Relaxed structures from a DFT study of these cases:
- bis(ethylcyclopentadienyl)ruthenium adsorbed on a full inhibitor layer of trimethoxy(phenyl)silane (bound by SiPh(OMe)3 + H* → SiC8H11O2* + CH4O; 2.1 per nm²) on amorphous SiO2 with 4.1 OH per nm²
- the reaction O-H* + Ru(EtCp)2 → O-Ru(EtCp)* + EtCpH (Ru(EtCp)2 = bis(ethylcyclopentadienyl)ruthenium) at a full inhibitor layer of trimethoxy(phenyl)silane (bound by SiPh(OMe)3 + H* → SiC8H11O2* + CH4O; 2.1 per nm²) on amorphous SiO2 with 4.1 OH per nm²
- the reaction O-[C8H11O2Si]* + Ru(EtCp)2 → O-Ru(EtCp)* + [C8H11O2Si]EtCp (Ru(EtCp)2 = bis(ethylcyclopentadienyl)ruthenium) at a full inhibitor layer of trimethoxy(phenyl)silane (bound by SiPh(OMe)3 + H* → SiC8H11O2* + CH4O; 2.1 per nm²) on amorphous SiO2 with 4.1 OH per nm²
- bis(ethylcyclopentadienyl)ruthenium adsorbed on a full inhibitor layer of trimethoxy(phenyl)silane (bound by SiPh(OMe)3 + H* → SiC8H11O2* + CH4O; 2.1 per nm²), less one molecule per cell, on amorphous SiO2 with 4.1 OH per nm²
- the reaction O-H* + Ru(EtCp)2 → O-Ru(EtCp)* + EtCpH (Ru(EtCp)2 = bis(ethylcyclopentadienyl)ruthenium) at a full inhibitor layer of trimethoxy(phenyl)silane (bound by SiPh(OMe)3 + H* → SiC8H11O2* + CH4O; 2.1 per nm²), less one molecule per cell, on amorphous SiO2 with 4.1 OH per nm²
- the reaction O-[C8H11O2Si]* + Ru(EtCp)2 → O-Ru(EtCp)* + [C8H11O2Si]EtCp (Ru(EtCp)2 = bis(ethylcyclopentadienyl)ruthenium) at a full inhibitor layer of trimethoxy(phenyl)silane (bound by SiPh(OMe)3 + H* → SiC8H11O2* + CH4O; 2.1 per nm²), less one molecule per cell, on amorphous SiO2 with 4.1 OH per nm²

They can include metastable forms and reference structures, such as a clean host or a free molecule. Learned potentials proposed many of the starting structures, and made any amorphous part.

A slab (C38H60O66RuSi32), relaxed in r2SCAN+rVV10 with the first 34 atoms held:
197
Lattice="12.0481 0 0 -0.1842 12.0409 0 0 0 32.5" pbc="T T F"
H 6.495 8.504 6
H 1.397 2.37 6.221
H 5.891 4.253 6.189
H 11.44 11.547 6.236
O 0.269 11.591 6.618
O 0.771 2.226 6.933
O 8.161 3.645 7.092
H 10.633 4.226 7.212
Si 6.606 3.958 7.436
Si 6.571 8.685 7.449
Si 0.771 0.764 7.654
O 7.192 10.182 7.744
H 2.94 4.14 7.884
Si 9.444 3.98 8.027
O 5.941 2.668 8.148
O 7.549 7.546 8.092
O 5.076 8.57 8.086
O 2.237 0.405 8.21
O 6.488 5.182 8.481
O 9.145 0.083 8.704
O 11.695 0.874 8.784
O 9.067 5.368 8.81
O 3.884 10.753 8.875
O 9.703 2.679 8.951
Si 7.654 6.183 8.968
Si 7.948 10.878 9.001
Si 3.326 0.06 9.347
Si 10.2 1.178 9.301
Si 4.285 9.267 9.312
O 8.806 9.659 9.647
O 2.968 8.441 9.835
O 6.863 11.426 10.101
O 5.329 9.28 10.562
O 2.308 11.819 10.685
Si 3.018 4.294 9.331
O 2.995 5.888 9.478
O 4.471 1.167 9.662
Si 5.37 2.515 9.669
O 4.391 3.75 9.993
O 1.81 3.57 10.139
O 7.321 6.462 10.521
Si 2.835 7.025 10.585
O 6.554 2.622 10.79
O 10.341 1.097 10.908
Si 9.204 9.486 11.213
O 1.389 6.779 11.296
O 10.678 10.045 11.479
O 11.751 3.259 11.56
O 4.131 7.035 11.576
Si 1.322 3.306 11.663
O 9.026 7.976 11.735
Si 7.095 11.491 11.699
Si 10.481 2.341 11.942
O 9.058 3.163 11.862
Si 4.971 8.398 11.921
Si 7.591 2.428 12.028
Si 7.674 7.099 11.957
Si 2.023 0.29 12.143
O 7.949 0.857 12.062
O 8.167 10.356 12.102
O 1.992 1.925 12.222
O 0.329 11.839 12.371
O 6.424 7.992 12.502
O 1.74 4.57 12.62
O 5.832 11.299 12.68
Si 1.184 6.104 12.772
O 3.973 9.263 12.844
Si 11.403 10.64 12.798
H 4.725 5.204 13.138
O 7.984 5.976 13.053
O 2.771 11.626 13.265
O 10.771 1.844 13.446
O 0.207 9.382 13.351
O 7.065 2.813 13.5
O 11.757 5.996 13.463
O 1.929 7.214 13.703
H 9.169 3.878 13.816
O 10.302 11.292 13.817
Si 3.381 10.279 13.951
H 7.892 10.229 14.143
C 4.563 5.2 14.216
Si 1.139 8.502 14.347
Si 5.964 11.307 14.331
H 3.522 4.978 14.438
Si 10.246 0.733 14.502
Si 8.514 5.802 14.578
O 9.197 4.333 14.666
H 5.196 4.431 14.67
O 4.866 6.509 14.732
O 6.195 0.775 14.843
O 8.727 1.121 14.838
O 7.214 10.4 14.808
Si 7.304 1.967 14.923
H 2.621 3.005 14.923
O 9.729 6.844 14.918
O 2.286 9.506 14.869
O 4.588 10.702 14.926
Si 11.3 6.478 14.972
H 0.857 3.084 15.108
O 0.108 7.808 15.382
H 9.92 9.267 15.383
C 1.812 3.128 15.643
O 7.351 6.12 15.63
O 11.135 0.773 15.858
Si 5.833 6.586 16.023
H 4.533 1.816 16.116
O 7.079 2.897 16.167
O 11.604 5.419 16.151
O 1.987 4.393 16.294
H 1.851 2.315 16.368
C 10.11 9.679 16.372
O 11.407 10.247 16.414
H 9.279 2.864 16.644
H 9.321 10.404 16.597
O 1.293 11.995 16.573
H 3.129 11.125 16.824
Si 11.752 11.782 16.831
C 5.904 8.19 16.935
H 8.041 8.274 16.898
H 10.055 8.858 17.093
C 4.663 1.723 17.181
Si 0.782 5.039 17.165
O 5.235 5.586 17.17
H 3.774 8.303 17.277
C 7.147 8.62 17.403
C 2.188 11.198 17.357
H 5.184 11.649 17.383
H 8.81 0.305 17.491
H 1.797 10.188 17.504
C 4.756 8.63 17.609
C 9.364 2.526 17.673
H 0.038 8.013 17.716
C 5.147 0.559 17.836
H 8.169 5.332 17.774
H 10.437 2.476 17.904
H 4.14 3.761 17.876
C 8.638 1.246 17.994
Ru 6.625 2.114 18.084
C 4.481 2.77 18.126
H 9.844 5.116 18.112
O 0.238 3.903 18.214
C 1.378 6.414 18.26
H 2.358 11.67 18.33
C 0.77 7.662 18.432
C 8.85 4.937 18.536
C 5.694 5.653 18.51
C 7.254 9.409 18.543
C 8.666 3.461 18.624
H 6.379 6.485 18.677
C 4.857 9.417 18.748
C 11.421 11.974 18.656
H 6.196 4.715 18.757
H 10.202 10.209 18.798
H 0.806 1.668 18.915
H 8.227 9.709 18.914
H 2.809 5.048 19.105
C 5.249 0.893 19.222
H 4.84 5.797 19.172
C 2.337 6.021 19.205
C 6.11 9.773 19.237
C 8.15 1.328 19.324
H 3.959 9.726 19.271
C 10.654 11.027 19.344
C 0.184 0.931 19.413
C 4.868 2.261 19.406
C 11.865 4.156 19.546
C 1.101 8.475 19.514
H 0.615 9.436 19.631
C 8.113 2.726 19.67
H 11.572 5.197 19.694
H 8.823 6.765 19.699
H 11.017 3.509 19.774
C 8.693 5.691 19.85
H 5.567 0.235 20.014
H 7.911 0.507 19.984
H 0.628 3.933 20.244
H 6.198 10.329 20.163
H 7.705 5.541 20.289
C 2.672 6.828 20.282
C 2.042 8.056 20.444
H 2.579 3.111 20.611
H 7.718 3.128 20.593
H 4.937 4.007 20.626
H 9.43 5.358 20.585
C 4.734 2.938 20.73
C 10.48 11.085 20.72
C 0.018 0.992 20.792
H 3.418 6.499 20.998
H 9.881 10.333 21.223
C 3.331 2.729 21.304
H 2.287 8.688 21.291
C 11.276 0.057 21.449
H 0.511 1.773 21.36
H 5.478 2.536 21.424
H 3.128 1.667 21.455
H 3.21 3.243 22.26
H 11.149 0.11 22.524

A slab (C31H50O66RuSi32), relaxed in r2SCAN+rVV10 with the first 34 atoms held:
180
Lattice="12.0481 0 0 -0.1842 12.0409 0 0 0 32.5" pbc="T T F"
H 6.495 8.504 6
H 1.397 2.37 6.221
H 5.891 4.253 6.189
H 11.44 11.547 6.236
O 0.269 11.591 6.618
O 0.771 2.226 6.933
O 8.161 3.645 7.092
H 10.633 4.226 7.212
Si 6.606 3.958 7.436
Si 6.571 8.685 7.449
Si 0.771 0.764 7.654
O 7.192 10.182 7.744
H 2.94 4.14 7.884
Si 9.444 3.98 8.027
O 5.941 2.668 8.148
O 7.549 7.546 8.092
O 5.076 8.57 8.086
O 2.237 0.405 8.21
O 6.488 5.182 8.481
O 9.145 0.083 8.704
O 11.695 0.874 8.784
O 9.067 5.368 8.81
O 3.884 10.753 8.875
O 9.703 2.679 8.951
Si 7.654 6.183 8.968
Si 7.948 10.878 9.001
Si 3.326 0.06 9.347
Si 10.2 1.178 9.301
Si 4.285 9.267 9.312
O 8.806 9.659 9.647
O 2.968 8.441 9.835
O 6.863 11.426 10.101
O 5.329 9.28 10.562
O 2.308 11.819 10.685
Si 3.023 4.295 9.332
O 3.023 5.89 9.473
O 4.475 1.162 9.662
Si 5.372 2.511 9.667
O 4.39 3.741 9.996
O 1.808 3.595 10.15
O 7.31 6.465 10.519
Si 2.85 7.024 10.58
O 6.564 2.621 10.777
O 10.341 1.082 10.904
Si 9.192 9.48 11.217
O 1.404 6.792 11.281
O 10.667 10.036 11.48
O 11.749 3.245 11.566
O 4.13 7.037 11.591
Si 1.318 3.313 11.671
O 9.01 7.969 11.738
Si 7.088 11.483 11.704
Si 10.489 2.315 11.947
O 9.071 3.149 11.859
Si 4.966 8.409 11.923
O 7.954 0.848 12.047
Si 7.601 2.418 12.013
Si 7.66 7.092 11.962
Si 2.009 0.296 12.137
O 8.152 10.344 12.108
O 1.996 1.933 12.222
O 0.308 11.856 12.341
O 6.404 7.975 12.52
O 1.712 4.584 12.634
Si 1.167 6.126 12.749
O 5.828 11.306 12.693
Si 11.415 10.633 12.784
O 3.977 9.259 12.869
O 7.952 5.957 13.051
O 0.276 9.394 13.282
O 2.74 11.619 13.264
O 10.771 1.802 13.443
O 11.708 6.107 13.354
O 7.071 2.797 13.483
H 9.251 3.877 13.693
O 1.923 7.197 13.726
H 5.524 5.109 13.802
O 10.336 11.244 13.85
Si 3.361 10.287 13.964
H 4.069 4.141 14.085
H 7.874 10.225 14.248
H 4.01 5.901 14.328
Si 1.134 8.51 14.334
Si 5.932 11.317 14.349
C 4.633 5.008 14.425
Si 10.256 0.695 14.51
Si 8.549 5.739 14.545
O 9.276 4.295 14.563
O 8.718 1.047 14.804
O 6.179 0.786 14.854
Si 7.331 1.936 14.889
Si 11.28 6.529 14.89
O 9.698 6.851 14.879
O 2.276 9.503 14.884
O 7.138 10.365 14.854
O 4.549 10.731 14.944
H 1.538 3.452 15.031
O 0.041 7.879 15.342
O 7.412 5.961 15.65
H 3.087 3.116 15.843
O 4.979 4.797 15.797
O 11.103 0.773 15.875
O 11.654 5.385 15.934
C 2.009 3.189 15.983
O 7.205 2.87 16.145
H 9.629 9.041 16.091
H 1.618 2.228 16.322
H 3.897 0.964 16.554
Si 6.113 5.661 16.561
H 8.969 10.615 16.559
C 9.694 9.84 16.831
O 11.026 10.325 16.857
O 1.081 11.855 16.901
O 1.778 4.208 16.963
Si 11.511 11.866 17.064
H 9.595 2.665 17.232
H 7.389 8.253 17.188
H 2.853 10.858 17.173
Si 0.278 4.747 17.272
C 5.499 7.228 17.294
H 5.97 11.841 17.424
C 4.395 1.178 17.487
H 9.571 4.406 17.489
H 3.499 6.472 17.596
C 6.381 8.273 17.59
H 1.415 9.917 17.598
C 1.869 10.909 17.631
Ru 5.897 2.612 17.673
O 11.434 3.465 17.699
H 11.336 7.587 17.661
C 10.018 3.467 17.835
C 4.196 7.279 17.808
H 9.423 9.436 17.812
C 5.6 0.566 17.943
O 6.508 4.707 17.869
H 3.141 2.826 18.374
C 5.985 9.324 18.403
C 3.988 2.159 18.462
C 0.419 6.015 18.619
C 11.869 7.279 18.553
C 3.791 8.346 18.601
H 6.687 10.113 18.649
C 11.209 0.447 18.744
H 1.978 11.226 18.674
H 9.026 11.666 18.749
H 9.76 3.306 18.885
H 7.784 5.966 18.925
C 4.689 9.364 18.907
H 2.779 8.374 18.99
H 1.055 1.411 19.087
C 6.983 5.247 19.11
C 5.954 1.196 19.192
C 9.954 0.183 19.309
C 0.079 1.182 19.505
C 4.94 2.165 19.525
H 11.505 9.157 19.529
H 4.38 10.195 19.532
H 6.171 5.739 19.648
C -0.083 8.178 19.611
H 7.373 4.416 19.693
H 6.834 0.988 19.783
C 1.123 5.683 19.786
H 1.603 4.711 19.864
H 4.459 3.981 20.51
C 9.63 0.634 20.584
C 11.802 1.648 20.772
C 4.861 2.995 20.763
C 1.224 6.576 20.844
C 0.617 7.826 20.759
H 8.66 0.407 21.011
H 5.867 3.155 21.163
C 10.552 1.374 21.315
H 0.472 2.23 21.338
H 2.976 2.166 21.439
H 0.697 8.527 21.582
H 1.779 6.302 21.734
C 3.981 2.339 21.829
H 4.387 1.372 22.129
H 10.297 1.732 22.306
H 3.901 2.968 22.718

A slab (C24H42O66Si32), relaxed in r2SCAN+rVV10 with the first 34 atoms held:
164
Lattice="12.0481 0 0 -0.1842 12.0409 0 0 0 30" pbc="T T F"
H 6.495 8.504 6
H 1.397 2.37 6.221
H 5.891 4.253 6.189
H 11.44 11.547 6.236
O 0.269 11.591 6.618
O 0.771 2.226 6.933
O 8.161 3.645 7.092
H 10.633 4.226 7.212
Si 6.606 3.958 7.436
Si 6.571 8.685 7.449
Si 0.771 0.764 7.654
O 7.192 10.182 7.744
H 2.94 4.14 7.884
Si 9.444 3.98 8.027
O 5.941 2.668 8.148
O 7.549 7.546 8.092
O 5.076 8.57 8.086
O 2.237 0.405 8.21
O 6.488 5.182 8.481
O 9.145 0.083 8.704
O 11.695 0.874 8.784
O 9.067 5.368 8.81
O 3.884 10.753 8.875
O 9.703 2.679 8.951
Si 7.654 6.183 8.968
Si 7.948 10.878 9.001
Si 3.326 0.06 9.346
Si 10.2 1.178 9.301
Si 4.285 9.267 9.312
O 8.806 9.659 9.647
O 2.968 8.441 9.835
O 6.863 11.426 10.101
O 5.329 9.28 10.562
O 2.308 11.819 10.685
Si 3.022 4.297 9.33
O 3.025 5.892 9.462
O 4.473 1.163 9.661
Si 5.369 2.512 9.666
O 4.389 3.744 9.993
O 1.81 3.595 10.147
O 7.318 6.454 10.524
Si 2.848 7.021 10.573
O 6.554 2.618 10.785
O 10.334 1.093 10.904
Si 9.189 9.478 11.219
O 1.398 6.782 11.264
O 11.738 3.266 11.541
O 10.662 10.032 11.492
O 4.129 7.031 11.583
Si 1.309 3.318 11.665
O 9.008 7.968 11.741
Si 7.086 11.489 11.705
Si 10.476 2.34 11.929
O 9.051 3.164 11.862
Si 4.967 8.399 11.918
Si 7.589 2.421 12.019
Si 7.665 7.081 11.969
Si 1.998 0.293 12.134
O 7.956 0.854 12.056
O 8.144 10.343 12.105
O 1.972 1.929 12.217
O 0.302 11.845 12.341
O 6.403 7.961 12.518
O 1.71 4.583 12.632
Si 1.16 6.126 12.736
O 5.828 11.329 12.702
Si 11.398 10.637 12.8
O 3.978 9.26 12.855
O 7.972 5.956 13.066
O 11.702 6.095 13.342
O 0.231 9.401 13.347
O 2.727 11.614 13.263
O 10.761 1.844 13.426
O 7.035 2.779 13.494
O 1.912 7.207 13.701
H 9.318 3.848 13.799
O 10.31 11.283 13.835
H 4.933 5.635 13.929
Si 3.358 10.277 13.952
H 7.862 10.177 14.186
Si 1.124 8.496 14.359
Si 5.944 11.297 14.36
Si 10.273 0.734 14.501
Si 8.533 5.735 14.575
O 9.139 4.232 14.665
O 8.739 1.107 14.833
H 3.392 5.362 14.778
O 7.162 10.349 14.825
O 6.2 0.753 14.916
Si 7.321 1.915 14.878
C 4.472 5.385 14.888
Si 11.307 6.474 14.905
O 9.725 6.79 14.903
O 2.28 9.492 14.88
O 4.546 10.727 14.929
H 2.037 3.347 14.965
H 4.816 4.392 15.199
O 0.063 7.821 15.37
O 7.394 5.92 15.669
H 9.938 9.444 15.71
O 11.181 0.835 15.815
O 11.715 5.269 15.878
O 4.791 6.38 15.864
H 2.189 0.148 15.992
C 2.119 3.147 16.037
H 3.098 2.711 16.24
O 7.055 2.728 16.224
H 1.343 2.437 16.331
H 7.231 3.657 16.403
H 4.893 8.915 16.557
Si 6.182 6.273 16.698
O 2.012 4.364 16.778
C 10.074 9.718 16.756
O 11.286 10.458 16.909
H 9.202 10.286 17.093
H 2.02 10.821 17.131
C 1.973 11.908 17.05
Si 11.519 0.016 17.201
Si 0.567 4.977 17.217
H 9.373 2.073 17.314
H 10.151 8.806 17.349
C 5.658 8.976 17.32
H 2.895 6.861 17.412
H 3.02 0.31 17.548
C 6.426 7.846 17.617
O 0.983 0.37 17.678
O 6.238 4.96 17.668
H 5.289 11.053 17.716
H 4.183 4.692 17.954
C 2.093 7.247 18.035
C 5.88 10.181 17.976
O 11.71 3.924 18.064
C 0.896 6.53 18.158
C 9.414 1.586 18.281
C 5.14 4.464 18.432
C 10.345 0.568 18.512
H 5.25 3.381 18.504
C 7.409 7.949 18.611
H 3.197 9 18.593
C 2.262 8.461 18.691
H 8.012 7.081 18.866
C 6.869 10.272 18.948
C 11.927 7.064 18.959
H 0.791 2.55 19.135
H 7.84 2.8 19.082
H 10.993 6.52 19.075
C 8.553 2.01 19.287
C 0.124 3.397 19.308
C 7.629 9.151 19.27
H 5.155 4.898 19.435
H 7.061 11.215 19.446
C 1.234 8.984 19.469
C 0.043 8.283 19.606
C 10.202 12.021 19.782
H 11.303 3.052 19.869
H 0.646 4.161 19.895
H 8.402 9.224 20.027
H 1.365 9.94 19.965
H 10.916 11.227 19.983
H 11.288 8.684 20.215
C 8.617 1.422 20.545
C 9.535 0.406 20.794
H 7.951 1.754 21.334
H 9.4 11.988 21.775

A slab (C24H42O66Si32), relaxed in r2SCAN+rVV10 with the first 34 atoms held:
164
Lattice="12.0481 0 0 -0.1842 12.0409 0 0 0 30" pbc="T T F"
H 6.495 8.504 6
H 1.397 2.37 6.221
H 5.891 4.253 6.189
H 11.44 11.547 6.236
O 0.269 11.591 6.618
O 0.771 2.226 6.933
O 8.161 3.645 7.092
H 10.633 4.226 7.212
Si 6.606 3.958 7.436
Si 6.571 8.685 7.449
Si 0.771 0.764 7.654
O 7.192 10.182 7.744
H 2.94 4.14 7.884
Si 9.444 3.98 8.027
O 5.941 2.668 8.148
O 7.549 7.546 8.092
O 5.076 8.57 8.086
O 2.237 0.405 8.21
O 6.488 5.182 8.481
O 9.145 0.083 8.704
O 11.695 0.874 8.784
O 9.067 5.368 8.81
O 3.884 10.753 8.875
O 9.703 2.679 8.951
Si 7.654 6.183 8.968
Si 7.948 10.878 9.001
Si 3.326 0.06 9.346
Si 10.2 1.178 9.301
Si 4.285 9.267 9.312
O 8.806 9.659 9.647
O 2.968 8.441 9.835
O 6.863 11.426 10.101
O 5.329 9.28 10.562
O 2.308 11.819 10.685
Si 3.021 4.293 9.331
O 3.014 5.888 9.473
O 4.475 1.163 9.662
Si 5.371 2.513 9.67
O 4.391 3.746 9.992
O 1.812 3.574 10.14
O 7.306 6.461 10.518
Si 2.844 7.024 10.578
O 6.545 2.623 10.806
O 10.341 1.083 10.9
Si 9.191 9.473 11.217
O 1.398 6.79 11.278
O 11.742 3.264 11.547
O 10.676 10.001 11.484
O 4.126 7.04 11.586
Si 1.314 3.309 11.662
O 9.002 7.964 11.736
Si 7.091 11.488 11.707
Si 10.486 2.327 11.924
O 9.059 3.155 11.853
Si 4.965 8.406 11.923
O 7.964 0.853 12.046
Si 7.594 2.417 12.03
Si 7.656 7.085 11.962
Si 2.002 0.281 12.139
O 8.153 10.346 12.104
O 1.963 1.917 12.219
O 0.315 11.805 12.347
O 6.401 7.968 12.519
O 1.734 4.577 12.615
Si 1.182 6.117 12.747
O 5.84 11.348 12.717
Si 11.416 10.589 12.796
O 3.986 9.269 12.868
O 7.955 5.949 13.046
O 0.24 9.349 13.346
O 2.738 11.616 13.27
O 10.776 1.8 13.407
O 11.734 6.063 13.372
O 7.084 2.769 13.527
H 9.298 3.886 13.577
H 4.983 5.639 13.664
O 1.943 7.194 13.712
O 10.326 11.226 13.832
Si 3.362 10.283 13.968
H 7.902 10.248 14.263
Si 1.143 8.474 14.374
Si 5.946 11.322 14.375
Si 10.296 0.685 14.474
O 9.326 4.252 14.471
H 3.453 5.348 14.529
Si 8.589 5.69 14.519
C 4.533 5.378 14.623
O 8.757 1.009 14.804
O 6.207 0.782 14.94
Si 7.392 1.889 14.905
H 2.807 3.097 14.874
H 4.885 4.383 14.92
Si 11.301 6.454 14.918
O 9.725 6.802 14.882
O 2.284 9.492 14.894
O 7.147 10.357 14.851
O 4.551 10.74 14.945
H 1.036 3.03 14.988
O 0.101 7.773 15.391
C 1.965 3.088 15.565
O 7.46 5.765 15.638
O 4.862 6.367 15.605
O 11.21 0.802 15.783
H 9.912 9.257 15.806
O 11.619 5.265 15.947
H 2.025 2.211 16.211
O 7.431 2.719 16.258
O 2.017 4.291 16.347
Si 6.169 6.127 16.538
H 4.99 8.838 16.542
H 6.857 3.443 16.573
O 11.453 10.322 16.678
C 10.238 9.579 16.794
Si 11.567 11.911 17.006
O 1.29 0.202 17.112
Si 0.668 4.846 17.079
H 3.036 6.738 17.253
C 5.753 8.814 17.311
H 9.442 10.169 17.258
H 3.055 11.67 17.309
O 6.028 4.729 17.402
H 10.426 8.697 17.408
H 1.881 10.355 17.521
H 9.644 1.895 17.579
C 6.439 7.624 17.571
H 3.988 4.415 17.706
C 2.081 11.408 17.724
H 5.534 10.9 17.775
O 11.973 3.698 17.964
C 2.32 7.003 18.027
C 6.057 9.978 18.009
C 1.129 6.278 18.154
C 4.923 4.456 18.27
C 10.748 0.288 18.504
C 9.794 1.312 18.48
C 7.433 7.627 18.56
H 1.256 2.304 18.737
H 5.107 3.49 18.74
H 7.987 6.717 18.773
H 3.535 8.603 18.782
H 2.099 11.57 18.808
C 2.601 8.062 18.883
H 4.847 5.225 19.044
C 7.05 9.967 18.981
C 0.599 3.11 19.075
C 0.22 6.664 19.148
H 11.34 6.112 19.268
C 7.733 8.787 19.261
H 7.309 10.879 19.508
C 9.041 1.606 19.61
H 8.306 2.403 19.57
H 1.189 3.853 19.625
H 11.896 2.692 19.744
H 11.446 10.78 19.722
C 10.731 11.599 19.688
C 1.687 8.428 19.865
C 0.49 7.734 19.992
H 8.514 8.783 20.014
H 1.91 9.254 20.532
C 9.232 0.884 20.783
H 11.822 8.015 20.757
C 9.985 11.896 20.822
H 8.649 1.116 21.667
H 10.129 11.328 21.734

A slab (C38H60O66RuSi32), relaxed in r2SCAN+rVV10 with the first 34 atoms held:
197
Lattice="12.0481 0 0 -0.1842 12.0409 0 0 0 32.5" pbc="T T F"
H 6.495 8.504 6
H 1.397 2.37 6.221
H 5.891 4.253 6.189
H 11.44 11.547 6.236
O 0.269 11.591 6.618
O 0.771 2.226 6.933
O 8.161 3.645 7.092
H 10.633 4.226 7.212
Si 6.606 3.958 7.436
Si 6.571 8.685 7.449
Si 0.771 0.764 7.654
O 7.192 10.182 7.744
H 2.94 4.14 7.884
Si 9.444 3.98 8.027
O 5.941 2.668 8.148
O 7.549 7.546 8.092
O 5.076 8.57 8.086
O 2.237 0.405 8.21
O 6.488 5.182 8.481
O 9.145 0.083 8.704
O 11.695 0.874 8.784
O 9.067 5.368 8.81
O 3.884 10.753 8.875
O 9.703 2.679 8.951
Si 7.654 6.183 8.968
Si 7.948 10.878 9.001
Si 3.326 0.06 9.347
Si 10.2 1.178 9.301
Si 4.285 9.267 9.312
O 8.806 9.659 9.647
O 2.968 8.441 9.835
O 6.863 11.426 10.101
O 5.329 9.28 10.562
O 2.308 11.819 10.685
Si 3.016 4.293 9.331
O 3.01 5.889 9.469
O 4.473 1.163 9.661
Si 5.368 2.514 9.667
O 4.386 3.745 9.992
O 1.806 3.577 10.141
O 7.312 6.437 10.525
Si 2.841 7.021 10.579
O 6.55 2.622 10.788
O 10.365 1.119 10.907
Si 9.17 9.47 11.221
O 1.404 6.773 11.294
O 10.655 9.994 11.491
O 11.753 3.298 11.588
O 4.126 7.037 11.585
Si 1.324 3.318 11.67
O 8.989 7.963 11.739
Si 7.086 11.519 11.697
O 9.06 3.183 11.799
Si 10.477 2.374 11.941
Si 4.975 8.394 11.919
O 7.974 0.873 12.049
Si 7.618 2.451 12.001
Si 7.667 7.051 11.971
Si 1.982 0.283 12.126
O 8.119 10.346 12.104
O 1.955 1.913 12.215
O 0.303 11.795 12.345
O 6.405 7.936 12.522
O 1.799 4.567 12.622
O 5.796 11.411 12.666
Si 1.231 6.1 12.775
Si 11.396 10.588 12.797
O 4.017 9.268 12.882
O 8.01 5.926 13.065
O 2.721 11.615 13.251
O 10.761 1.834 13.435
O 0.214 9.347 13.371
O 7.076 2.81 13.486
O 11.817 6.02 13.456
O 1.998 7.214 13.697
O 10.291 11.253 13.798
Si 3.351 10.293 13.945
H 7.735 10.14 14.068
H 5.233 5.496 14.164
Si 5.894 11.368 14.317
Si 1.161 8.469 14.357
Si 10.251 0.696 14.46
Si 8.547 5.937 14.601
O 7.085 10.373 14.743
O 8.72 1.061 14.803
Si 7.342 1.928 14.846
H 2.753 2.526 14.809
H 3.605 5.142 14.795
O 9.806 6.946 14.77
O 6.177 0.809 14.916
O 2.282 9.508 14.883
O 4.513 10.8 14.927
O 9.023 4.435 15.024
C 4.67 5.098 15.014
Si 11.348 6.457 14.99
H 1.085 3.061 15.121
H 4.951 4.055 15.184
O 0.198 7.762 15.437
H 9.899 4.454 15.474
O 7.365 6.498 15.533
C 1.986 2.64 15.578
O 11.09 0.73 15.841
H 9.303 8.963 15.82
H 1.748 1.653 15.987
O 11.455 5.261 16.032
O 7.146 2.751 16.21
O 4.902 5.876 16.187
H 5.365 8.941 16.177
H 8.779 10.614 16.194
H 7.62 3.584 16.336
C 9.419 9.793 16.514
O 10.805 10.171 16.523
O 2.478 3.532 16.567
H 2.255 6.019 16.728
H 11.455 3.108 16.826
Si 6.353 6.272 16.78
Si 11.172 11.674 17.024
C 5.702 8.967 17.205
H 2.866 8.334 17.272
O 0.729 11.696 17.304
H 4.689 1.743 17.387
H 5.243 11.052 17.429
H 8.885 1.263 17.481
H 11.238 8.296 17.479
H 9.102 9.486 17.514
H 2.463 10.617 17.458
H 0.987 9.654 17.629
O 7.063 5.096 17.683
C 2.512 6.279 17.747
H 8.866 7.04 17.749
C 6.208 7.806 17.796
H 3.262 0.823 17.913
C 11.572 3.259 17.889
C 5.628 10.16 17.912
C 1.454 10.609 17.872
Ru 11.217 5.476 18.123
C 2.849 7.589 18.057
Si 2.335 3.514 18.186
C 4.067 1.486 18.251
H 0.884 1.663 18.255
H 5.925 3.479 18.287
C 10.961 7.617 18.266
C 9.139 0.767 18.412
C 9.715 6.941 18.403
H 9.474 3.488 18.537
C 10.112 12.03 18.498
C 0.706 2.688 18.63
C 6.325 4.406 18.694
C 2.559 5.274 18.72
C 10.523 3.421 18.8
O 3.559 2.657 18.882
H 4.676 0.945 18.978
H 1.514 10.718 18.959
H 5.494 5.007 19.074
C 6.633 7.873 19.127
C 6.056 10.206 19.234
C 11.813 7.142 19.306
H 7.415 1.547 19.418
H 0.798 7.417 19.446
C 3.208 7.928 19.355
C 8.305 0.933 19.511
H 7.003 4.176 19.519
C 9.795 6.108 19.573
H 7.034 6.989 19.61
H 3.499 8.946 19.591
C 10.38 11.379 19.709
C 6.56 9.062 19.843
H 11.241 10.722 19.792
H 6.009 11.135 19.788
H 9.005 5.468 19.938
C 2.921 5.632 20.026
C 0.237 2.608 20.051
C 10.996 3.008 20.112
H 2.29 0.707 20.159
C 11.091 6.248 20.161
C 3.231 6.949 20.346
C 8.612 0.315 20.717
H 2.995 4.87 20.796
C 9.554 11.545 20.813
H 6.905 9.1 20.87
H 0.878 0.037 20.987
H 10.393 3.019 21.011
C 1.675 0.778 21.056
C 1.088 2.183 21.201
H 1.922 2.887 21.318
H 0.47 5.221 21.363
H 3.521 7.209 21.358
C 11.578 5.765 21.488
H 7.966 0.45 21.578
H 9.787 11.042 21.745
H 2.303 0.53 21.913
H 10.864 5.058 21.91
H 0.495 2.246 22.118
H 0.494 7.623 22.063
C 11.786 6.937 22.45
H 10.861 7.501 22.586
H 0.07 6.585 23.428
